Relaxed structures from a DFT study of these cases:
- an O vacancy with added Cl near the interface of amorphous Al2O3 on bixbyite In2O3(001)
- an O vacancy near the interface of amorphous Al2O3 on bixbyite In2O3(001)

They can include metastable forms and reference structures, such as a clean host or a free molecule. Learned potentials proposed many of the starting structures, and made any amorphous part.

A periodic cell (Al44ClIn48O137, charge +1), relaxed in r2SCAN:
230
Lattice="10.1571 0 0 0 10.1571 0 0 0 26.5713" pbc="T T T"
O 6.482 4.041 0.158
O 1.931 4.461 0.298
O 3.863 9.486 0.334
In 2.671 7.792 0.977
In 7.883 2.707 1.116
In 0.073 4.964 1.103
In 0.22 9.864 1.089
In 5.281 0.581 1.241
In 7.602 7.779 1.153
In 2.703 2.772 1.289
In 5.345 5.45 1.273
O 9.31 1.273 2.094
O 1.198 6.444 2.136
O 6.306 9.113 2.12
O 4.195 4.04 2.236
O 4.005 6.803 2.342
O 1.717 9.184 2.421
O 8.738 4.149 2.466
O 6.797 6.358 2.527
O 9.072 8.683 2.451
O 3.659 1.328 2.556
O 6.496 1.75 2.608
O 1.359 3.642 2.701
In 7.815 0.141 3.328
In 2.655 5.253 3.331
In 9.969 2.682 3.703
In 0.474 7.768 3.655
In 5.516 7.771 3.677
In 4.917 2.682 3.773
In 2.66 0.156 4.015
In 7.784 5.234 4.062
O 1.343 1.703 4.836
O 6.443 3.685 4.82
O 9.098 6.82 4.792
O 3.996 8.727 4.76
O 6.784 9.197 4.846
O 8.735 1.276 4.868
O 3.653 4.141 4.908
O 1.721 6.364 4.879
O 6.311 6.444 5.235
O 1.24 9.111 5.211
O 4.095 1.34 5.28
O 9.197 4.04 5.253
In 0.147 0.496 6.23
In 2.678 2.708 6.23
In 7.77 2.701 6.234
In 5.214 4.905 6.242
In 0.149 5.591 6.223
In 2.664 7.78 6.222
In 7.747 7.783 6.21
In 5.221 9.968 6.214
O 6.331 1.365 7.174
O 1.256 4.049 7.197
O 4.091 6.444 7.195
O 9.175 9.119 7.173
O 8.722 6.361 7.543
O 3.633 9.21 7.544
O 1.711 1.28 7.581
O 9.108 1.728 7.637
O 6.789 4.128 7.551
O 1.329 6.819 7.646
O 6.402 8.752 7.62
O 4.016 3.667 7.667
In 7.746 0.167 8.399
In 2.675 5.244 8.428
In 0.493 2.701 8.76
In 5.558 2.702 8.766
In 4.853 7.796 8.752
In 9.942 7.785 8.757
In 2.666 0.163 9.108
In 7.756 5.25 9.084
O 9.102 3.665 9.848
O 6.405 6.826 9.829
O 6.776 1.276 9.934
O 4.005 1.734 9.919
O 1.319 8.753 9.89
O 8.715 9.217 9.931
O 1.713 4.125 9.971
O 3.625 6.379 9.962
O 6.348 4.064 10.292
O 9.181 6.439 10.32
O 4.076 9.147 10.319
O 1.242 1.36 10.355
In 5.182 0.533 11.318
In 2.679 2.682 11.335
In 7.763 2.709 11.258
In 0.127 4.88 11.275
In 5.234 5.602 11.271
In 2.671 7.811 11.3
In 7.718 7.801 11.261
In 0.111 9.991 11.301
O 4.143 4.033 12.203
O 6.27 9.13 12.226
O 1.218 6.423 12.334
O 9.155 1.361 12.355
O 6.407 1.819 12.63
O 8.727 4.116 12.603
O 6.793 6.376 12.586
O 9.082 8.764 12.648
O 1.332 3.646 12.705
O 4.008 6.849 12.687
O 1.669 9.182 12.669
O 3.623 1.293 12.822
In 7.649 0.133 13.42
In 2.706 5.248 13.375
In 0.393 7.735 13.791
In 4.9 2.726 13.871
In 9.973 2.723 13.858
In 5.516 7.736 13.902
In 7.856 5.316 14.104
In 2.587 0.062 14.261
O 3.575 4.065 14.848
O 8.922 6.97 14.891
O 6.978 8.954 14.888
O 4.161 8.99 14.978
O 1.095 1.476 15.052
O 6.72 3.566 15.082
O 8.701 1.14 15.18
O 5.825 1.215 15.181
O 9.389 4.21 15.249
O 6.051 6.108 15.207
O 2.094 6.281 15.241
O 1.122 8.918 15.45
Al 7.259 1.994 15.776
Al 8.026 8.095 15.949
Al 10.141 0.208 16.048
Al 4.825 0.073 16.051
O 3.374 1.1 16.182
Al 6.079 4.751 16.265
Al 3.046 4.979 16.293
Al 1.699 7.39 16.639
Al 1.995 2.082 16.66
O 1.553 3.982 16.73
Al 10.113 4.886 16.664
O 9.153 9.1 16.921
O 4.656 4.146 17.094
O 0.131 6.593 17.212
O 7.119 7.55 17.343
O 7.492 4.847 17.389
O 0.681 1.096 17.464
O 7.305 2.044 17.54
O 2.897 6.224 17.595
O 5.604 9.84 17.558
O 1.478 8.6 18.074
O 9.719 3.993 18.235
O 2.617 2.678 18.376
Al 8.023 3.425 18.435
Al 7.642 6.279 18.408
Al 9.86 8.115 18.358
Al 4.294 3.167 18.517
Al 5.908 8.244 18.558
Al 6.535 0.757 18.698
Al 1.282 3.812 18.844
O 4.213 7.939 18.977
Al 0.905 0.456 19.08
O 5.064 1.771 19.358
Al 3.37 6.184 19.379
O 6.26 6.55 19.393
Al 2.712 8.686 19.361
O 8.937 6.922 19.46
O 4.337 4.516 19.645
O 6.868 9.34 19.57
O 9.762 9.503 19.613
O 2.577 0.237 19.714
O 6.982 3.881 19.756
O 7.681 1.384 20.003
O 1.905 5.005 19.971
Cl 0.379 2.268 20.282
O 2.181 7.37 20.349
Al 5.979 5.291 20.59
Al 8.257 9.864 20.642
Al 3.999 0.994 20.748
Al 6.584 2.511 20.918
O 4.334 6.222 21.209
Al 8.576 6.773 21.253
Al 3.77 4.187 21.393
O 3.184 2.433 21.542
Al 1.677 6.136 21.574
O 5.573 1.206 21.737
O 5.493 3.93 21.801
O 7.33 5.657 21.753
O 7.912 8.363 21.796
O 3.772 9.472 21.759
O 10.074 6.092 21.996
O 9.162 0.467 22.109
Al 3.998 7.685 22.174
O 7.687 2.884 22.27
O 2.43 4.636 22.48
Al 9.095 2.115 22.75
Al 1.885 2.857 22.803
O 1.521 0.944 22.917
O 0.14 3.363 22.852
O 2.432 7.282 22.882
Al 6.875 4.297 23.101
Al 2.99 10.142 23.182
Al 6.945 8.328 23.33
Al 0.13 10.077 23.356
Al 5.718 1.23 23.483
Al 9.955 5.035 23.461
O 5.217 7.779 23.494
O 0.138 8.469 23.952
O 6.911 10.071 23.96
O 4.124 0.903 24.14
O 6.114 2.768 24.208
O 8.407 4.73 24.185
O 6.105 5.461 24.176
O 9.45 1.234 24.519
O 7.941 7.444 24.47
O 1.887 3.112 24.615
O 0.927 5.831 24.596
Al 1.79 7.668 24.557
O 2.466 9.356 24.625
Al 4.839 6.429 24.92
Al 2.374 4.859 25.236
Al 7.923 0.406 25.341
Al 7.473 5.858 25.274
O 4.144 4.637 25.375
Al 9.456 7.809 25.435
Al 0.565 2.334 25.539
O 3.154 6.838 25.503
Al 5.258 3.279 25.64
Al 3.214 0.478 25.738
O 6.04 6.774 26.312
O 0.89 8.079 26.333
O 8.69 9.262 26.265
O 1.553 1.15 26.484
O 6.949 1.212 26.494
O 4.198 2.013 26.454
O 9.6 3.234 26.496
O 8.798 6.386 26.55

A periodic cell (Al44ClIn48O137, net moment 1 μB), relaxed in r2SCAN:
230
Lattice="10.1571 0 0 0 10.1571 0 0 0 26.5713" pbc="T T T"
O 6.486 4.058 0.103
O 1.95 4.489 0.303
O 3.88 9.471 0.324
In 2.67 7.782 0.971
In 7.876 2.705 1.105
In 0.076 4.958 1.112
In 0.209 9.844 1.076
In 5.288 0.573 1.241
In 7.606 7.765 1.159
In 2.699 2.766 1.273
In 5.355 5.442 1.285
O 9.309 1.258 2.075
O 1.197 6.446 2.135
O 6.304 9.104 2.126
O 4.201 4.027 2.222
O 4.006 6.795 2.336
O 1.72 9.178 2.404
O 3.667 1.325 2.544
O 8.727 4.138 2.47
O 6.801 6.348 2.527
O 9.076 8.673 2.464
O 6.503 1.751 2.601
O 1.358 3.641 2.692
In 7.819 0.133 3.326
In 2.656 5.25 3.325
In 9.968 2.674 3.692
In 0.476 7.766 3.658
In 5.514 7.769 3.679
In 4.922 2.676 3.768
In 2.662 0.154 4.002
In 7.789 5.228 4.067
O 1.347 1.701 4.826
O 6.444 3.681 4.821
O 9.101 6.814 4.796
O 3.995 8.728 4.758
O 6.785 9.198 4.849
O 8.739 1.271 4.864
O 3.657 4.14 4.899
O 1.725 6.36 4.879
O 6.314 6.443 5.233
O 1.243 9.11 5.205
O 4.097 1.339 5.274
O 9.205 4.033 5.253
In 0.151 0.494 6.223
In 2.68 2.707 6.221
In 7.774 2.699 6.23
In 5.215 4.906 6.236
In 0.154 5.587 6.221
In 2.667 7.78 6.218
In 7.751 7.783 6.208
In 5.224 9.97 6.211
O 6.333 1.366 7.18
O 1.262 4.048 7.2
O 4.097 6.445 7.198
O 9.182 9.12 7.179
O 8.729 6.362 7.547
O 3.638 9.21 7.547
O 1.714 1.28 7.579
O 9.11 1.728 7.639
O 6.792 4.128 7.552
O 6.409 8.753 7.625
O 4.017 3.666 7.665
O 1.338 6.82 7.65
In 7.75 0.168 8.396
In 2.681 5.245 8.423
In 4.859 7.797 8.747
In 0.496 2.701 8.753
In 5.562 2.705 8.758
In 9.95 7.789 8.751
In 2.672 0.165 9.102
In 7.761 5.252 9.077
O 6.41 6.828 9.836
O 6.783 1.277 9.943
O 4.013 1.74 9.926
O 9.109 3.67 9.853
O 1.323 8.756 9.902
O 8.721 9.226 9.942
O 1.722 4.13 9.976
O 3.63 6.376 9.972
O 6.352 4.065 10.3
O 9.186 6.448 10.327
O 4.082 9.149 10.327
O 1.25 1.366 10.361
In 5.192 0.537 11.31
In 2.687 2.689 11.327
In 7.769 2.712 11.252
In 0.138 4.891 11.262
In 5.239 5.605 11.266
In 2.676 7.812 11.296
In 7.724 7.807 11.252
In 0.117 9.996 11.296
O 4.155 4.039 12.227
O 6.273 9.134 12.238
O 9.165 1.366 12.363
O 1.219 6.427 12.351
O 6.421 1.823 12.647
O 8.737 4.123 12.608
O 6.799 6.39 12.595
O 1.347 3.656 12.708
O 4.01 6.854 12.7
O 9.083 8.769 12.665
O 1.671 9.184 12.687
O 3.637 1.3 12.832
In 7.66 0.141 13.41
In 2.711 5.252 13.375
In 9.982 2.739 13.841
In 0.396 7.744 13.792
In 4.905 2.737 13.867
In 5.522 7.756 13.889
In 7.87 5.335 14.092
In 2.609 0.068 14.252
O 3.547 4.058 14.875
O 8.935 6.973 14.933
O 6.978 8.981 14.902
O 1.112 1.496 15.039
O 4.171 8.99 15.005
O 6.735 3.587 15.093
O 5.826 1.245 15.213
O 8.71 1.153 15.189
O 6.06 6.143 15.214
O 9.402 4.223 15.256
O 2.101 6.306 15.258
O 1.14 8.929 15.475
Al 7.272 2.011 15.779
Al 10.143 0.227 16.023
Al 8.021 8.115 15.956
Al 4.84 0.081 16.062
O 3.38 1.091 16.189
Al 6.087 4.781 16.25
Al 3.052 5.024 16.295
Al 2.015 2.092 16.635
Al 1.716 7.441 16.637
Al 10.096 4.94 16.66
O 1.547 4.042 16.774
O 9.164 9.114 16.922
O 4.674 4.193 17.099
O 0.164 6.633 17.244
O 0.69 1.115 17.431
O 7.505 4.893 17.371
O 7.124 7.589 17.37
O 7.338 2.059 17.556
O 2.901 6.273 17.606
O 5.615 9.879 17.585
O 1.471 8.682 18.128
O 9.718 4.031 18.245
O 2.651 2.694 18.341
Al 8.019 3.48 18.408
Al 7.611 6.298 18.428
Al 9.835 8.095 18.366
Al 4.32 3.197 18.509
Al 5.905 8.279 18.577
Al 6.574 0.788 18.716
Al 1.323 3.874 18.746
Al 0.948 0.286 18.943
O 4.216 7.963 18.999
O 5.113 1.823 19.394
Al 3.362 6.195 19.393
O 6.234 6.576 19.406
Al 2.738 8.693 19.438
O 8.918 6.912 19.471
O 4.328 4.54 19.638
O 6.868 9.379 19.591
O 9.738 9.485 19.603
O 2.601 0.257 19.691
O 6.954 3.9 19.717
O 1.912 4.987 19.964
O 7.736 1.417 20.075
Cl 0.474 2.191 20.155
O 2.138 7.352 20.333
Al 5.951 5.31 20.605
Al 8.26 9.816 20.674
Al 3.981 0.998 20.768
Al 6.476 2.538 20.893
O 4.305 6.241 21.205
Al 8.568 6.758 21.276
Al 3.724 4.186 21.38
O 3.151 2.436 21.526
Al 1.658 6.139 21.598
O 5.552 1.188 21.742
O 7.307 5.654 21.746
O 3.726 9.461 21.749
O 5.449 3.931 21.778
O 7.903 8.35 21.803
Al 9.151 2.224 21.867
O 10.057 6.067 21.992
O 9.164 0.484 22.086
O 7.66 2.926 22.171
Al 3.989 7.684 22.207
O 2.407 4.638 22.482
O 0.101 3.338 22.65
Al 1.839 2.846 22.808
O 1.503 0.961 22.923
O 2.407 7.294 22.875
Al 6.885 4.255 23.115
Al 2.952 10.143 23.189
Al 0.057 0.029 23.446
Al 9.941 4.962 23.444
Al 6.945 8.302 23.356
Al 5.739 1.194 23.494
O 5.214 7.764 23.495
O 0.11 8.518 23.947
O 6.921 10.037 23.978
O 4.121 0.894 24.12
O 6.119 2.755 24.171
O 8.399 4.686 24.177
O 6.099 5.433 24.164
O 7.941 7.38 24.45
O 1.738 3.148 24.592
O 0.884 5.833 24.567
Al 1.755 7.688 24.554
O 2.468 9.355 24.637
O 9.523 1.06 24.772
Al 4.82 6.382 24.917
Al 2.33 4.87 25.226
O 4.1 4.599 25.283
Al 7.461 5.801 25.291
Al 7.943 0.366 25.379
Al 9.438 7.774 25.419
O 3.129 6.817 25.476
Al 0.507 2.273 25.57
Al 5.25 3.28 25.599
Al 3.228 0.476 25.745
O 6.012 6.745 26.299
O 0.877 8.066 26.316
O 8.618 9.164 26.307
O 4.214 2.014 26.43
O 1.603 1.172 26.518
O 6.942 1.201 26.491
O 9.599 3.244 26.525
O 8.787 6.346 26.547

A periodic cell (Al44ClIn48O137, charge +1), relaxed in r2SCAN:
230
Lattice="10.1571 0 0 0 10.1571 0 0 0 26.5713" pbc="T T T"
O 1.605 1.113 0.011
O 6.54 4.038 0.128
O 1.973 4.497 0.273
O 3.896 9.444 0.351
In 2.687 7.752 0.973
In 7.898 2.683 1.126
In 0.104 4.944 1.082
In 0.223 9.813 1.091
In 2.715 2.776 1.25
In 7.611 7.74 1.163
In 5.298 0.555 1.26
In 5.344 5.417 1.259
O 9.322 1.233 2.101
O 1.206 6.427 2.148
O 6.319 9.088 2.141
O 4.211 4.017 2.235
O 4.014 6.776 2.349
O 1.732 9.151 2.425
O 8.754 4.131 2.481
O 6.791 6.327 2.53
O 9.08 8.652 2.479
O 3.671 1.324 2.552
O 6.511 1.736 2.624
O 1.378 3.627 2.687
In 7.831 0.12 3.33
In 2.659 5.239 3.321
In 9.978 2.676 3.685
In 0.486 7.753 3.658
In 5.516 7.756 3.672
In 4.925 2.671 3.767
In 2.66 0.155 3.995
In 7.795 5.225 4.056
O 1.347 1.706 4.832
O 6.443 3.688 4.822
O 9.102 6.813 4.804
O 4.002 8.728 4.757
O 8.739 1.277 4.87
O 3.659 4.143 4.906
O 1.731 6.356 4.887
O 6.786 9.197 4.854
O 6.318 6.445 5.239
O 1.244 9.115 5.211
O 4.091 1.343 5.28
O 9.208 4.038 5.261
In 0.149 0.504 6.217
In 2.68 2.717 6.216
In 7.774 2.71 6.222
In 5.215 4.913 6.231
In 0.151 5.598 6.219
In 2.664 7.789 6.21
In 7.748 7.788 6.203
In 5.221 9.973 6.196
O 6.324 1.38 7.168
O 1.264 4.065 7.199
O 4.092 6.456 7.194
O 9.173 9.132 7.162
O 3.627 9.226 7.538
O 1.705 1.302 7.577
O 9.106 1.742 7.638
O 6.792 4.14 7.551
O 8.726 6.377 7.555
O 1.33 6.835 7.649
O 6.399 8.766 7.618
O 4.012 3.684 7.667
In 7.734 0.19 8.371
In 2.676 5.265 8.417
In 0.487 2.734 8.742
In 4.841 7.82 8.733
In 9.939 7.806 8.743
In 5.56 2.724 8.752
In 2.666 0.195 9.092
In 7.756 5.269 9.08
O 9.106 3.701 9.845
O 6.388 6.842 9.812
O 6.774 1.302 9.931
O 3.998 1.772 9.916
O 1.304 8.791 9.881
O 8.696 9.245 9.9
O 1.708 4.169 9.978
O 3.611 6.411 9.964
O 1.244 1.416 10.344
O 6.342 4.09 10.292
O 9.181 6.483 10.345
O 4.067 9.179 10.31
In 7.76 2.743 11.245
In 7.665 7.846 11.22
In 0.074 10.07 11.237
In 5.171 0.573 11.3
In 2.678 2.738 11.33
In 0.137 4.916 11.277
In 5.216 5.627 11.258
In 2.665 7.849 11.286
O 4.134 4.076 12.209
O 6.232 9.168 12.227
O 9.143 1.414 12.35
O 1.234 6.445 12.398
O 6.397 1.855 12.63
O 8.733 4.155 12.584
O 6.763 6.415 12.572
O 9.002 8.865 12.571
O 1.631 9.242 12.618
O 1.357 3.702 12.743
O 3.988 6.895 12.695
O 3.62 1.344 12.812
In 7.604 0.186 13.42
In 2.743 5.299 13.444
In 0.279 7.842 13.629
In 4.908 2.761 13.87
In 9.976 2.764 13.851
In 5.499 7.771 13.9
In 7.843 5.343 14.07
In 2.575 0.11 14.21
O 8.919 7.02 14.8
O 3.74 4.198 14.872
O 4.136 9.05 14.95
O 6.959 8.98 14.889
O 1.041 1.425 14.996
O 6.706 3.586 15.084
O 5.803 1.249 15.222
O 8.658 1.16 15.174
O 9.308 4.22 15.241
O 6.149 6.181 15.242
O 1.028 8.933 15.343
O 2.384 6.385 15.527
Al 7.244 2.025 15.802
Al 7.989 8.066 15.922
Al 10.074 0.23 16
Al 4.782 0.106 16.063
O 3.331 1.135 16.175
O 1.525 3.868 16.34
Al 6.097 4.782 16.256
Al 3.041 4.897 16.39
Al 1.454 7.551 16.456
Al 1.931 2.1 16.634
Al 10.155 4.841 16.613
O 9.134 9.084 16.885
O 0.054 6.594 17.099
O 4.702 4.204 17.15
O 0.667 1.051 17.427
O 7.536 4.841 17.387
O 7.137 7.55 17.374
O 7.366 2.04 17.573
O 5.554 9.833 17.578
O 1.433 8.53 18.016
O 2.513 5.505 18.068
O 2.578 2.795 18.33
O 9.871 4.078 18.258
Al 9.785 8.084 18.341
Al 8.11 3.457 18.427
Al 7.628 6.255 18.433
Al 4.292 3.189 18.543
Al 5.866 8.204 18.543
Al 6.532 0.745 18.718
O 4.122 7.741 18.767
Al 1.507 4.17 18.872
Al 0.904 0.366 19.017
Al 2.68 8.566 19.3
O 5.059 1.772 19.374
O 6.242 6.528 19.409
Al 3.427 6.104 19.545
O 8.946 6.875 19.469
O 2.584 0.139 19.65
O 6.807 9.311 19.586
O 9.73 9.463 19.579
O 7.036 3.858 19.747
O 4.392 4.478 19.728
O 7.686 1.335 20.061
Cl 0.415 2.229 20.17
O 2.144 7.275 20.33
O 2.053 4.806 20.466
Al 5.989 5.257 20.63
Al 8.229 9.793 20.67
Al 3.987 0.953 20.779
Al 6.534 2.503 20.92
O 4.362 6.275 21.229
Al 8.601 6.732 21.288
Al 3.706 4.134 21.475
O 3.147 2.378 21.571
O 5.568 1.172 21.75
Al 1.708 6.136 21.727
O 5.487 3.898 21.821
O 7.348 5.624 21.763
O 7.918 8.323 21.805
O 3.754 9.454 21.773
Al 9.243 2.201 21.985
O 10.09 6.058 22.037
O 9.173 0.448 22.099
O 7.724 2.887 22.197
Al 4.038 7.696 22.246
O 0.19 3.343 22.726
O 1.499 0.92 22.945
Al 1.91 2.798 22.919
O 2.619 4.586 22.858
O 2.449 7.307 22.908
Al 6.901 4.216 23.134
Al 2.961 10.123 23.21
Al 6.978 8.275 23.372
Al 5.749 1.166 23.503
Al 9.944 4.957 23.486
O 5.25 7.753 23.533
Al 0.062 10.133 23.458
O 0.134 8.474 23.97
O 6.936 10.01 23.994
O 4.131 0.876 24.139
O 6.146 2.719 24.196
O 8.41 4.644 24.208
O 6.111 5.402 24.181
O 7.969 7.342 24.462
O 0.9 5.812 24.595
Al 1.781 7.668 24.593
O 1.794 3.023 24.697
O 2.478 9.342 24.665
O 9.532 1.019 24.786
Al 4.851 6.371 24.941
Al 2.389 4.797 25.15
Al 7.477 5.765 25.311
Al 7.949 0.335 25.398
O 4.169 4.593 25.439
Al 9.459 7.736 25.436
O 3.168 6.814 25.478
Al 0.513 2.203 25.618
Al 5.3 3.244 25.637
Al 3.241 0.449 25.77
O 6.051 6.737 26.317
O 0.895 8.04 26.342
O 8.633 9.131 26.323
O 6.96 1.173 26.52
O 4.238 1.981 26.454
O 9.618 3.2 26.553
O 8.807 6.317 26.567

A periodic cell (Al44ClIn48O137, charge +1), relaxed in r2SCAN:
230
Lattice="10.1571 0 0 0 10.1571 0 0 0 26.5713" pbc="T T T"
O 6.479 4.049 0.123
O 1.956 4.502 0.313
O 3.878 9.478 0.337
In 2.673 7.786 0.966
In 7.878 2.707 1.104
In 0.074 4.966 1.101
In 0.211 9.846 1.07
In 5.291 0.58 1.24
In 7.602 7.769 1.152
In 2.699 2.77 1.267
In 5.349 5.444 1.277
O 9.312 1.258 2.083
O 1.195 6.447 2.141
O 6.305 9.108 2.132
O 4.198 4.035 2.23
O 4.004 6.8 2.342
O 1.718 9.181 2.412
O 8.732 4.141 2.475
O 6.796 6.352 2.529
O 9.073 8.675 2.469
O 3.667 1.331 2.55
O 6.504 1.752 2.612
O 1.363 3.637 2.698
In 7.82 0.135 3.32
In 2.653 5.251 3.317
In 9.969 2.676 3.687
In 0.477 7.77 3.652
In 5.516 7.771 3.673
In 4.92 2.681 3.764
In 2.662 0.158 3.998
In 7.789 5.232 4.061
O 1.345 1.704 4.831
O 6.443 3.686 4.822
O 9.103 6.817 4.798
O 4 8.731 4.76
O 8.738 1.274 4.865
O 3.656 4.145 4.903
O 1.727 6.363 4.88
O 6.788 9.2 4.851
O 6.315 6.447 5.236
O 1.246 9.113 5.21
O 4.097 1.342 5.278
O 9.204 4.037 5.256
In 0.151 0.499 6.22
In 2.681 2.711 6.218
In 7.776 2.702 6.225
In 5.216 4.907 6.232
In 0.156 5.591 6.216
In 2.669 7.782 6.213
In 7.752 7.786 6.205
In 5.225 9.971 6.206
O 6.336 1.368 7.174
O 1.263 4.053 7.197
O 4.098 6.447 7.195
O 9.182 9.124 7.174
O 6.794 4.131 7.55
O 8.729 6.367 7.545
O 3.639 9.211 7.544
O 1.715 1.284 7.58
O 9.113 1.731 7.637
O 1.337 6.823 7.647
O 6.409 8.757 7.623
O 4.02 3.669 7.664
In 7.752 0.172 8.391
In 2.682 5.248 8.418
In 4.859 7.801 8.744
In 9.95 7.792 8.748
In 0.5 2.705 8.751
In 5.566 2.708 8.755
In 2.674 0.169 9.101
In 7.762 5.256 9.075
O 9.111 3.673 9.846
O 6.411 6.833 9.829
O 6.785 1.283 9.933
O 4.015 1.743 9.918
O 1.325 8.759 9.893
O 8.723 9.227 9.933
O 1.723 4.132 9.968
O 3.631 6.382 9.963
O 6.353 4.071 10.292
O 9.189 6.449 10.319
O 4.083 9.155 10.32
O 1.253 1.368 10.356
In 7.769 2.717 11.249
In 5.193 0.543 11.309
In 2.69 2.692 11.326
In 0.139 4.891 11.262
In 5.241 5.61 11.264
In 2.679 7.817 11.293
In 7.728 7.811 11.251
In 0.12 9.998 11.295
O 4.155 4.044 12.215
O 6.279 9.14 12.225
O 1.224 6.431 12.338
O 9.164 1.369 12.35
O 6.418 1.829 12.633
O 8.738 4.126 12.599
O 6.804 6.39 12.583
O 1.345 3.659 12.697
O 4.015 6.858 12.687
O 9.091 8.772 12.654
O 1.678 9.187 12.675
O 3.638 1.304 12.819
In 7.66 0.146 13.41
In 2.713 5.257 13.372
In 9.982 2.739 13.84
In 0.404 7.745 13.791
In 4.906 2.737 13.869
In 5.527 7.756 13.886
In 7.87 5.334 14.09
In 2.611 0.072 14.249
O 3.553 4.061 14.863
O 8.938 6.976 14.911
O 6.987 8.975 14.889
O 1.113 1.496 15.025
O 4.179 8.997 14.986
O 6.732 3.587 15.083
O 5.837 1.238 15.192
O 8.712 1.159 15.174
O 9.402 4.226 15.244
O 6.066 6.139 15.2
O 2.105 6.31 15.244
O 1.144 8.932 15.461
Al 7.275 2.013 15.775
Al 10.147 0.227 16.018
Al 8.028 8.112 15.95
Al 4.846 0.084 16.053
O 3.387 1.101 16.164
Al 6.092 4.783 16.249
Al 3.054 5.02 16.291
Al 2.019 2.096 16.631
Al 1.715 7.435 16.637
Al 10.095 4.932 16.658
O 1.549 4.037 16.757
O 9.168 9.115 16.91
O 4.675 4.194 17.09
O 0.159 6.631 17.229
O 0.698 1.113 17.422
O 7.513 4.89 17.365
O 7.129 7.584 17.362
O 7.338 2.062 17.548
O 2.897 6.268 17.598
O 5.62 9.881 17.574
O 1.472 8.679 18.118
O 9.723 4.025 18.239
O 2.656 2.697 18.332
Al 8.022 3.476 18.41
Al 7.616 6.296 18.426
Al 9.836 8.096 18.362
Al 4.324 3.202 18.508
Al 5.91 8.279 18.571
Al 6.574 0.791 18.712
Al 1.326 3.872 18.749
Al 0.952 0.29 18.941
O 4.219 7.96 18.984
O 5.115 1.825 19.389
Al 3.366 6.196 19.389
O 6.242 6.58 19.403
Al 2.743 8.692 19.427
O 8.924 6.912 19.467
O 4.33 4.543 19.636
O 6.872 9.383 19.584
O 9.74 9.489 19.595
O 2.607 0.256 19.683
O 6.957 3.908 19.715
O 1.913 4.99 19.963
O 7.739 1.425 20.066
Cl 0.483 2.192 20.156
O 2.146 7.356 20.33
Al 5.955 5.318 20.606
Al 8.264 9.822 20.669
Al 3.985 1 20.767
Al 6.482 2.543 20.891
O 4.312 6.246 21.203
Al 8.573 6.762 21.273
Al 3.729 4.188 21.381
O 3.155 2.438 21.527
Al 1.663 6.143 21.594
O 5.558 1.193 21.739
O 5.455 3.936 21.78
O 7.311 5.661 21.751
O 7.908 8.355 21.801
O 3.732 9.467 21.752
Al 9.158 2.231 21.867
O 10.064 6.075 21.993
O 9.168 0.49 22.084
O 7.666 2.931 22.171
Al 3.994 7.689 22.205
O 2.413 4.642 22.485
O 0.108 3.343 22.653
Al 1.845 2.851 22.811
O 1.506 0.967 22.934
O 2.414 7.295 22.876
Al 6.891 4.261 23.114
Al 2.958 10.149 23.191
Al 0.058 0.035 23.444
Al 9.949 4.97 23.443
Al 6.949 8.308 23.352
Al 5.742 1.2 23.491
O 5.219 7.764 23.498
O 0.118 8.525 23.954
O 6.922 10.041 23.981
O 4.126 0.902 24.125
O 6.127 2.757 24.177
O 8.408 4.694 24.179
O 6.104 5.432 24.175
O 7.946 7.391 24.454
Al 1.763 7.692 24.549
O 1.742 3.156 24.601
O 0.888 5.844 24.576
O 2.478 9.357 24.641
O 9.523 1.061 24.777
Al 4.826 6.393 24.915
Al 2.333 4.875 25.23
O 4.104 4.608 25.3
Al 7.473 5.812 25.283
Al 7.943 0.368 25.379
Al 9.445 7.781 25.419
O 3.134 6.827 25.486
Al 0.506 2.275 25.567
Al 5.252 3.285 25.599
Al 3.231 0.478 25.746
O 6.02 6.752 26.306
O 0.879 8.079 26.33
O 8.62 9.167 26.314
O 4.215 2.017 26.437
O 1.602 1.177 26.526
O 6.949 1.195 26.504
O 9.604 3.244 26.535
O 8.792 6.351 26.552
